Relaxed surfaces of Co3Pd4Rh2 (I4/mmm)

Miller indices refer to the conventional cell with roughly a = 2.7 Å, c = 33.2 Å. A slab's termination, or an adsorbate's site, needn't be the most stable one. Unless it was free, the lattice is the bulk crystal's, which may come from another functional.

A (001) slab (Co3Pd4Rh2, net moment 9.6 μB), relaxed in r2SCAN with the first 4 atoms held:
9
Lattice="2.698 0 0 0 2.698 0 0 0 29.0315" pbc="T T F"
Pd 0 0 5.922
Co 1.349 1.349 7.68
Pd 0 0 9.505
Pd 1.349 1.349 11.592
Co 0 0 13.391
Rh 1.349 1.349 15.106
Rh 0 0 17.104
Co 1.349 1.349 18.836
Pd 0 0 20.6

A (001) slab with O added as an adsorbate (Co15OPd20Rh10, net moment 48.1 μB), relaxed in r2SCAN with the first 25 atoms held:
46
Lattice="2.698 5.396 0 -5.396 2.698 0 0 0 29.0315" pbc="T T F"
Pd 0 0 5.936
Pd -2.698 2.698 5.936
Pd 0 2.698 5.936
Pd -2.698 5.396 5.936
Pd 0 5.396 5.936
Co -1.349 1.349 7.699
Co -4.047 4.047 7.699
Co -1.349 4.047 7.699
Co 1.349 4.047 7.699
Co -1.349 6.745 7.699
Rh 0 0 9.429
Rh -2.698 2.698 9.429
Rh 0 2.698 9.429
Rh -2.698 5.396 9.429
Rh 0 5.396 9.429
Rh -1.349 1.349 11.43
Rh -4.047 4.047 11.43
Rh -1.349 4.047 11.43
Rh 1.349 4.047 11.43
Rh -1.349 6.745 11.43
Co 0 0 13.143
Co -2.698 2.698 13.143
Co 0 2.698 13.143
Co -2.698 5.396 13.143
Co 0 5.396 13.143
Pd -4.048 4.046 14.94
Pd -1.348 4.046 14.94
Pd 1.348 4.048 14.94
Pd -1.348 6.746 14.94
Pd -1.349 1.349 14.952
Pd -2.697 2.707 17.031
Pd 0.009 2.697 17.031
Pd -2.698 5.396 17.022
Pd -0.009 5.397 17.031
Pd -2.699 8.085 17.031
Co -1.349 1.349 18.796
Co -4.01 4.023 18.847
Co 1.325 4.01 18.847
Co -1.325 4.084 18.847
Co -1.386 6.769 18.847
Pd -0.004 0.004 20.626
Pd -2.694 2.694 20.626
Pd -0.004 2.694 20.626
Pd -2.698 5.396 20.591
Pd 0.004 5.4 20.626
O -1.349 1.349 21.628
